Relaxed crystal structures

K2Y4Cu4Se9 (C2/m), relaxed in r2SCAN:
{"group": "C2/m", "cell": {"a": 14.247, "b": 4.101, "c": 16.477, "beta": 109.28}, "sites": [["K", "4i", 0.032, 0, 0.7679], ["Y", "4i", 0.2332, 0, 0.604], ["Y", "4i", 0.3449, 0, 0.9444], ["Cu", "4i", 0.2406, 0, 0.2286], ["Cu", "4i", 0.4272, 0, 0.5295], ["Se", "2a", 0, 0, 0], ["Se", "4i", 0.1348, 0, 0.4238], ["Se", "4i", 0.3017, 0, 0.105], ["Se", "4i", 0.3548, 0, 0.7776], ["Se", "4i", 0.3921, 0, 0.3704]]}

RbCuZrSe3 (Cmcm), relaxed in r2SCAN:
{"group": "Cmcm", "cell": {"a": 3.913, "b": 15.326, "c": 10.23}, "sites": [["Rb", "4c", 0, 0.7461, 0.25], ["Zr", "4a", 0, 0, 0], ["Cu", "4c", 0, 0.467, 0.25], ["Se", "8f", 0, 0.3817, 0.0528], ["Se", "4c", 0, 0.0624, 0.25]]}

RbCu4Se4 (Cmmm), relaxed in r2SCAN:
{"group": "Cmmm", "cell": {"a": 5.331, "b": 15.647, "c": 5.326}, "sites": [["Rb", "2a", 0, 0, 0], ["Cu", "8m", 0.25, 0.25, 0.2499], ["Se", "4i", 0, 0.3481, 0], ["Se", "4j", 0, 0.1521, 0.5]]}

KCu4Se4 (Cmmm), relaxed in r2SCAN:
{"group": "Cmmm", "cell": {"a": 5.316, "b": 15.021, "c": 5.309}, "sites": [["K", "2a", 0, 0, 0], ["Cu", "8m", 0.25, 0.25, 0.2499], ["Se", "4i", 0, 0.3526, 0], ["Se", "4j", 0, 0.1474, 0.5]]}

NaCu4Se4 (P63/mmc), relaxed in r2SCAN:
{"group": "P6_3/mmc", "cell": {"a": 4.004, "c": 25.432}, "sites": [["Na", "2a", 0, 0, 0], ["Se", "4f", "1/3", "2/3", 0.0761], ["Cu", "4f", "2/3", "1/3", 0.0954], ["Cu", "4f", "1/3", "2/3", 0.1732], ["Se", "4f", "2/3", "1/3", 0.2004]]}

KCu3RuSe4 (P2), relaxed in r2SCAN:
{"group": "P2", "cell": {"a": 5.523, "b": 5.525, "c": 7.719, "beta": 111.33}, "sites": [["K", "1a", 0, 0, 0], ["Ru", "1d", 0.5, 0.2452, 0.5], ["Cu", "1d", 0.5, 0.7475, 0.5], ["Cu", "1b", 0, 0.2481, 0.5], ["Cu", "1b", 0, 0.7446, 0.5], ["Se", "2e", 0.3545, -0.0046, 0.7075], ["Se", "2e", 0.1446, 0.4961, 0.2925]]}
